Relaxed crystal structures

TaW4Si10 (I4/mmm), relaxed in r2SCAN:
{"group": "I4/mmm", "cell": {"a": 3.219, "c": 39.403}, "sites": [["Ta", "2a", 0, 0, 0], ["W", "4e", 0, 0, 0.2005], ["W", "4e", 0, 0, 0.3984], ["Si", "4e", 0, 0, 0.0682], ["Si", "4e", 0, 0, 0.134], ["Si", "4e", 0, 0, 0.2668], ["Si", "4e", 0, 0, 0.3323], ["Si", "4e", 0, 0, 0.4654]]}

TaSi (Immm), relaxed in r2SCAN:
{"group": "Immm", "cell": {"a": 3.387, "b": 4.967, "c": 7.782}, "sites": [["Ta", "4i", 0, 0, 0.3034], ["Si", "4g", 0, 0.2393, 0]]}

Ta5Si3 (I4/mcm), relaxed in PBEsol:
{"group": "I4/mcm", "cell": {"a": 6.504, "c": 11.812}, "sites": [["Ta", "4c", 0, 0, 0], ["Ta", "16l", 0.1647, 0.6647, 0.1503], ["Si", "4a", 0, 0, 0.25], ["Si", "8h", 0.3698, 0.8698, 0]]}
